Relaxed crystal structures

KSc5O2 (P-6m2), relaxed in r2SCAN:
{"group": "P-6m2", "cell": {"a": 3.255, "c": 16.94}, "sites": [["K", "1a", 0, 0, 0], ["O", "2h", "1/3", "2/3", 0.1167], ["Sc", "2i", "2/3", "1/3", 0.1775], ["Sc", "2g", 0, 0, 0.3413], ["Sc", "1f", "2/3", "1/3", 0.5]]}

KSc9Zr4O2 (P-6m2), relaxed in r2SCAN:
{"group": "P-6m2", "cell": {"a": 3.261, "c": 37.774}, "sites": [["K", "1a", 0, 0, 0], ["O", "2h", "1/3", "2/3", 0.0524], ["Sc", "2i", "2/3", "1/3", 0.0794], ["Zr", "2g", 0, 0, 0.1517], ["Sc", "2i", "2/3", "1/3", 0.2196], ["Sc", "2g", 0, 0, 0.2923], ["Zr", "2i", "2/3", "1/3", 0.3601], ["Sc", "2g", 0, 0, 0.4284], ["Sc", "1f", "2/3", "1/3", 0.5]]}

RbSc9Zr4O2 (P-6m2), relaxed in r2SCAN:
{"group": "P-6m2", "cell": {"a": 3.269, "c": 38.077}, "sites": [["Rb", "1a", 0, 0, 0], ["O", "2h", "1/3", "2/3", 0.0562], ["Sc", "2i", "2/3", "1/3", 0.0829], ["Zr", "2g", 0, 0, 0.1545], ["Sc", "2i", "2/3", "1/3", 0.222], ["Sc", "2g", 0, 0, 0.2941], ["Zr", "2i", "2/3", "1/3", 0.3614], ["Sc", "2g", 0, 0, 0.429], ["Sc", "1f", "2/3", "1/3", 0.5]]}

RbKSc18Zr8O4 (Pmm2), relaxed in r2SCAN:
{"group": "Pmm2", "cell": {"a": 3.267, "b": 37.931, "c": 5.653}, "sites": [["K", "1a", 0, 0, -0.0007], ["Rb", "1c", 0.5, 0, 0.498], ["O", "2g", 0, 0.0549, 0.3305], ["O", "2h", 0.5, 0.054, 0.8357], ["Sc", "2g", 0, 0.0813, 0.6671], ["Sc", "2h", 0.5, 0.0813, 0.1658], ["Zr", "2g", 0, 0.1533, -0.0007], ["Zr", "2h", 0.5, 0.1532, 0.5019], ["Sc", "2g", 0, 0.2211, 0.6666], ["Sc", "2h", 0.5, 0.2209, 0.1666], ["Sc", "2g", 0, 0.2933, 0], ["Sc", "2h", 0.5, 0.2933, 0.4999], ["Zr", "2g", 0, 0.3608, 0.6662], ["Zr", "2h", 0.5, 0.3608, 0.166], ["Sc", "2g", 0, 0.4287, 0], ["Sc", "2h", 0.5, 0.4287, 0.5], ["Sc", "1b", 0, 0.5, 0.6669], ["Sc", "1d", 0.5, 0.5, 0.167]]}

RbK3Sc36Zr16O8 (P-6m2), relaxed in r2SCAN:
{"group": "P-6m2", "cell": {"a": 6.527, "c": 37.844}, "sites": [["Rb", "1a", 0, 0, 0], ["K", "3j", 0.4997, 0.5003, 0], ["O", "2i", "2/3", "1/3", 0.0528], ["O", "6n", 0.1681, 0.8319, 0.0537], ["Sc", "2h", "1/3", "2/3", 0.0804], ["Sc", "6n", 0.833, 0.167, 0.0804], ["Zr", "2g", 0, 0, 0.1525], ["Zr", "6n", 0.5005, 0.4995, 0.1525], ["Sc", "2h", "1/3", "2/3", 0.2202], ["Sc", "6n", 0.8333, 0.1667, 0.2203], ["Sc", "2g", 0, 0, 0.2928], ["Sc", "6n", 0.5, 0.5, 0.2928], ["Zr", "2h", "1/3", "2/3", 0.3605], ["Zr", "6n", 0.8333, 0.1667, 0.3605], ["Sc", "2g", 0, 0, 0.4285], ["Sc", "6n", 0.5, 0.5, 0.4285], ["Sc", "1d", "1/3", "2/3", 0.5], ["Sc", "3k", 0.8333, 0.1667, 0.5]]}

RbSc15O4 (P-6m2), relaxed in PBEsol:
{"group": "P-6m2", "cell": {"a": 3.228, "c": 42.311}, "sites": [["Rb", "1a", 0, 0, 0], ["O", "2h", "1/3", "2/3", 0.0494], ["Sc", "2i", "2/3", "1/3", 0.0744], ["O", "2g", 0, 0, 0.1025], ["Sc", "2h", "1/3", "2/3", 0.1348], ["Sc", "2i", "2/3", "1/3", 0.1962], ["Sc", "2h", "1/3", "2/3", 0.2576], ["Sc", "2i", "2/3", "1/3", 0.3181], ["Sc", "2h", "1/3", "2/3", 0.3787], ["Sc", "2i", "2/3", "1/3", 0.4394], ["Sc", "1d", "1/3", "2/3", 0.5]]}

RbSc19Zr4O4 (P-6m2), relaxed in r2SCAN:
{"group": "P-6m2", "cell": {"a": 3.259, "c": 64.314}, "sites": [["Rb", "1a", 0, 0, 0], ["O", "2h", "1/3", "2/3", 0.0329], ["Sc", "2i", "2/3", "1/3", 0.0493], ["O", "2g", 0, 0, 0.0675], ["Sc", "2h", "1/3", "2/3", 0.0896], ["Sc", "2i", "2/3", "1/3", 0.13], ["Sc", "2h", "1/3", "2/3", 0.172], ["Sc", "2i", "2/3", "1/3", 0.2138], ["Zr", "2h", "1/3", "2/3", 0.2536], ["Sc", "2i", "2/3", "1/3", 0.2937], ["Sc", "2h", "1/3", "2/3", 0.3358], ["Sc", "2i", "2/3", "1/3", 0.3778], ["Zr", "2h", "1/3", "2/3", 0.4179], ["Sc", "2i", "2/3", "1/3", 0.4579], ["Sc", "1d", "1/3", "2/3", 0.5]]}

RbSc15O4 (P-6m2), relaxed in r2SCAN:
{"group": "P-6m2", "cell": {"a": 3.251, "c": 43.549}, "sites": [["Rb", "1a", 0, 0, 0], ["O", "2h", "1/3", "2/3", 0.0487], ["Sc", "2i", "2/3", "1/3", 0.0729], ["O", "2g", 0, 0, 0.0998], ["Sc", "2h", "1/3", "2/3", 0.1326], ["Sc", "2i", "2/3", "1/3", 0.1923], ["Sc", "2h", "1/3", "2/3", 0.2542], ["Sc", "2i", "2/3", "1/3", 0.3155], ["Sc", "2h", "1/3", "2/3", 0.3769], ["Sc", "2i", "2/3", "1/3", 0.4384], ["Sc", "1d", "1/3", "2/3", 0.5]]}

RbSc10O3 (R3m), relaxed in r2SCAN:
{"group": "R3m", "cell": {"a": 3.258, "c": 91.059}, "sites": [["Rb", "3a", 0, 0, 0], ["O", "3a", 0, 0, 0.3565], ["Sc", "3a", 0, 0, 0.7014], ["O", "3a", 0, 0, 0.0476], ["Sc", "3a", 0, 0, 0.3966], ["Sc", "3a", 0, 0, 0.7584], ["Sc", "3a", 0, 0, 0.4548], ["Sc", "3a", 0, 0, 0.8174], ["Sc", "3a", 0, 0, 0.5133], ["Sc", "3a", 0, 0, 0.8762], ["Sc", "3a", 0, 0, 0.5719], ["Sc", "3a", 0, 0, 0.9348], ["Sc", "3a", 0, 0, 0.6319], ["O", "3a", 0, 0, 0.3097]]}

RbSc15O4 (P63/mmc), relaxed in r2SCAN:
{"group": "P6_3/mmc", "cell": {"a": 3.251, "c": 87.106}, "sites": [["Rb", "2a", 0, 0, 0], ["O", "4f", "1/3", "2/3", 0.0244], ["Sc", "4f", "2/3", "1/3", 0.0365], ["O", "4e", 0, 0, 0.0499], ["Sc", "4f", "1/3", "2/3", 0.0663], ["Sc", "4f", "2/3", "1/3", 0.0961], ["Sc", "4f", "1/3", "2/3", 0.1272], ["Sc", "4f", "2/3", "1/3", 0.1578], ["Sc", "4f", "1/3", "2/3", 0.1885], ["Sc", "4f", "2/3", "1/3", 0.2192], ["Sc", "2c", "1/3", "2/3", 0.25]]}

RbSc15O4 (P-6m2), relaxed in r2SCAN:
{"group": "P-6m2", "cell": {"a": 3.289, "c": 44.225}, "sites": [["Rb", "1a", 0, 0, 0], ["O", "2h", "1/3", "2/3", 0.0479], ["Sc", "2i", "2/3", "1/3", 0.0719], ["O", "2g", 0, 0, 0.0948], ["Sc", "2g", 0, 0, 0.1401], ["Sc", "2i", "2/3", "1/3", 0.198], ["Sc", "2g", 0, 0, 0.259], ["Sc", "2i", "2/3", "1/3", 0.3189], ["Sc", "2g", 0, 0, 0.3793], ["Sc", "2i", "2/3", "1/3", 0.4396], ["Sc", "1b", 0, 0, 0.5]]}

RbSc15O4 (P-3m1), relaxed in r2SCAN:
{"group": "P-3m1", "cell": {"a": 3.251, "c": 87.098}, "sites": [["Sc", "1a", 0, 0, 0], ["O", "2d", "1/3", "2/3", 0.0123], ["Rb", "2d", "2/3", "1/3", 0.0367], ["O", "2d", "1/3", "2/3", 0.061], ["Sc", "2c", 0, 0, 0.0732], ["O", "2d", "2/3", "1/3", 0.0866], ["Sc", "2d", "1/3", "2/3", 0.103], ["Sc", "2c", 0, 0, 0.1328], ["Sc", "2d", "1/3", "2/3", 0.1638], ["Sc", "2c", 0, 0, 0.1944], ["Sc", "2d", "1/3", "2/3", 0.2251], ["Sc", "2c", 0, 0, 0.2559], ["Sc", "2d", "1/3", "2/3", 0.2867], ["Sc", "2c", 0, 0, 0.3174], ["Sc", "2d", "1/3", "2/3", 0.3482], ["Sc", "2c", 0, 0, 0.3789], ["Sc", "2d", "1/3", "2/3", 0.4095], ["Sc", "2c", 0, 0, 0.4405], ["Sc", "2d", "1/3", "2/3", 0.4704], ["O", "2d", "2/3", "1/3", 0.4867], ["Sc", "1b", 0, 0, 0.5]]}
